Relaxed structures: Rb2HgGeSe4

The outermost plane of Se on both faces of a (001) film of Rb2HgGeSe4 was replaced by S or Te. The film has 32 atoms in its cell. They relaxed, at the in-plane lattice that an earlier step gave it.

A (001) film of Rb2HgGeSe4, about 14 Å thick (on the ordered crystal's own axes), relaxed in PBEsol (our DFT code):
32
Lattice="8.1781 0 0 0 8.1781 0 0 0 26.3911" pbc="T T F"
Se 6.896 1.282 6.419
Se 1.282 6.896 6.419
Rb 4.089 0 7.557
Rb 0 4.089 7.557
Ge 0 0 7.878
Hg 4.089 4.089 8.378
Se 1.341 1.341 9.392
Se 6.837 6.837 9.392
Se 5.429 2.75 10.2
Se 2.75 5.429 10.2
Hg 0 0 11.291
Rb 4.089 0 11.416
Rb 0 4.089 11.416
Ge 4.089 4.089 11.704
Se 6.841 1.337 13.238
Se 2.752 2.752 13.153
Se 5.426 5.426 13.153
Se 1.337 6.841 13.238
Ge 0 0 14.687
Rb 4.089 0 14.975
Rb 0 4.089 14.975
Hg 4.089 4.089 15.1
Se 1.34 1.34 16.191
Se 6.839 6.839 16.191
Se 5.43 2.748 16.999
Se 2.748 5.43 16.999
Hg 0 0 18.013
Ge 4.089 4.089 18.513
Rb 4.089 0 18.835
Rb 0 4.089 18.835
Se 2.807 2.807 19.972
Se 5.371 5.371 19.972

A (001) film of Rb2HgGeSe4, about 14 Å thick (on the ordered crystal's own axes), relaxed in r2SCAN (VASP):
32
Lattice="8.1781 0 0 0 8.1781 0 0 0 26.3911" pbc="T T F"
Se 6.923 1.256 6.323
Se 1.256 6.923 6.323
Rb 4.089 0 7.513
Rb 0 4.089 7.513
Ge 0 0 7.828
Hg 4.089 4.089 8.203
Se 1.331 1.331 9.343
Se 6.847 6.847 9.343
Se 5.418 2.76 10.101
Se 2.76 5.418 10.101
Hg 0 0 11.305
Rb 4.089 0 11.395
Rb 0 4.089 11.395
Ge 4.089 4.089 11.609
Se 2.768 2.768 13.074
Se 5.41 5.41 13.074
Se 6.857 1.321 13.317
Se 1.321 6.857 13.317
Ge 0 0 14.782
Rb 4.089 0 14.997
Rb 0 4.089 14.997
Hg 4.089 4.089 15.086
Se 1.329 1.329 16.29
Se 6.85 6.85 16.29
Se 5.42 2.758 17.048
Se 2.758 5.42 17.048
Hg 0 0 18.188
Ge 4.089 4.089 18.563
Rb 4.089 0 18.878
Rb 0 4.089 18.878
Se 2.834 2.834 20.069
Se 5.345 5.345 20.069

A (001) film of Rb2HgGeSe4, about 14 Å thick (on the ordered crystal's own axes), with S for the outermost Se, relaxed in PBEsol (our DFT code):
32
Lattice="8.1781 0 0 0 8.1781 0 0 0 26.5534" pbc="T T F"
S 6.896 1.282 6.706
S 1.282 6.896 6.706
Rb 4.089 0 7.534
Rb 0 4.089 7.534
Ge 0 0 7.909
Hg 4.089 4.089 8.611
Se 1.352 1.352 9.453
Se 6.827 6.827 9.453
Se 5.446 2.732 10.334
Se 2.732 5.446 10.334
Hg 0 0 11.316
Rb 4.089 0 11.486
Rb 0 4.089 11.486
Ge 4.089 4.089 11.845
Se 6.837 1.341 13.277
Se 2.748 2.748 13.276
Se 5.43 5.43 13.276
Se 1.341 6.837 13.277
Ge 0 0 14.709
Rb 4.089 0 15.068
Rb 0 4.089 15.068
Hg 4.089 4.089 15.237
Se 1.357 1.357 16.22
Se 6.821 6.821 16.22
Se 5.441 2.737 17.1
Se 2.737 5.441 17.1
Hg 0 0 17.942
Ge 4.089 4.089 18.644
Rb 4.089 0 19.019
Rb 0 4.089 19.019
S 2.807 2.807 19.847
S 5.371 5.371 19.847

A (001) film of Rb2HgGeSe4, about 14 Å thick (on the ordered crystal's own axes), with S for the outermost Se, relaxed in r2SCAN (VASP):
32
Lattice="8.1781 0 0 0 8.1781 0 0 0 26.5534" pbc="T T F"
S 6.914 1.264 6.623
S 1.264 6.914 6.623
Rb 4.089 0 7.503
Rb 0 4.089 7.503
Ge 0 0 7.857
Hg 4.089 4.089 8.445
Se 1.341 1.341 9.413
Se 6.838 6.838 9.413
Se 5.433 2.745 10.225
Se 2.745 5.433 10.225
Hg 0 0 11.332
Rb 4.089 0 11.466
Rb 0 4.089 11.466
Ge 4.089 4.089 11.747
Se 2.764 2.764 13.189
Se 5.414 5.414 13.189
Se 6.853 1.325 13.364
Se 1.325 6.853 13.364
Ge 0 0 14.807
Rb 4.089 0 15.087
Rb 0 4.089 15.087
Hg 4.089 4.089 15.221
Se 1.344 1.344 16.328
Se 6.835 6.835 16.328
Se 5.43 2.749 17.141
Se 2.749 5.43 17.141
Hg 0 0 18.109
Ge 4.089 4.089 18.696
Rb 4.089 0 19.05
Rb 0 4.089 19.05
S 2.825 2.825 19.931
S 5.353 5.353 19.931

A (001) film of Rb2HgGeSe4, about 14 Å thick (on the ordered crystal's own axes), with Te for the outermost Se, relaxed in PBEsol (our DFT code) (doubtful: the cells may differ in a second way, such as a distortion that only some of them made, so their differences needn't come from the stated change):
32
Lattice="8.1781 0 0 0 8.1781 0 0 0 26.5534" pbc="T T F"
Te 7.181 0.997 6.3
Te 0.997 7.181 6.3
Hg 4.089 4.089 7.448
Rb 4.089 0 7.957
Rb 0 4.089 7.957
Ge 0 0 8.529
Se 1.361 1.361 9.83
Se 6.818 6.818 9.83
Se 5.475 2.703 9.95
Se 2.703 5.475 9.95
Ge 4.089 4.089 11.262
Rb 4.089 0 11.544
Rb 0 4.089 11.544
Hg 0 0 11.833
Se 2.778 2.778 12.834
Se 5.401 5.401 12.834
Se 6.867 1.311 13.72
Se 1.311 6.867 13.72
Hg 4.089 4.089 14.72
Rb 4.089 0 15.01
Rb 0 4.089 15.01
Ge 0 0 15.292
Se 1.386 1.386 16.604
Se 6.793 6.793 16.604
Se 5.45 2.729 16.723
Se 2.729 5.45 16.723
Ge 4.089 4.089 18.024
Rb 4.089 0 18.596
Rb 0 4.089 18.596
Hg 0 0 19.106
Te 3.092 3.092 20.253
Te 5.086 5.086 20.253

A (001) film of Rb2HgGeSe4, about 14 Å thick (on the ordered crystal's own axes), with Te for the outermost Se, relaxed in r2SCAN (VASP) (doubtful: the cells may differ in a second way, such as a distortion that only some of them made, so their differences needn't come from the stated change):
32
Lattice="8.1781 0 0 0 8.1781 0 0 0 26.5534" pbc="T T F"
Te 7.181 0.998 6.138
Te 0.998 7.181 6.138
Hg 4.089 4.089 7.325
Rb 4.089 0 7.889
Rb 0 4.089 7.889
Ge 0 0 8.375
Se 1.352 1.352 9.665
Se 6.827 6.827 9.665
Se 5.459 2.719 9.955
Se 2.719 5.459 9.955
Ge 4.089 4.089 11.289
Rb 4.089 0 11.527
Rb 0 4.089 11.527
Hg 0 0 11.76
Se 2.784 2.784 12.877
Se 5.394 5.394 12.877
Se 6.873 1.305 13.677
Se 1.305 6.873 13.677
Hg 4.089 4.089 14.794
Rb 4.089 0 15.027
Rb 0 4.089 15.027
Ge 0 0 15.265
Se 1.37 1.37 16.599
Se 6.808 6.808 16.599
Se 5.441 2.738 16.889
Se 2.738 5.441 16.889
Ge 4.089 4.089 18.179
Rb 4.089 0 18.664
Rb 0 4.089 18.664
Hg 0 0 19.228
Te 3.092 3.092 20.416
Te 5.087 5.087 20.416
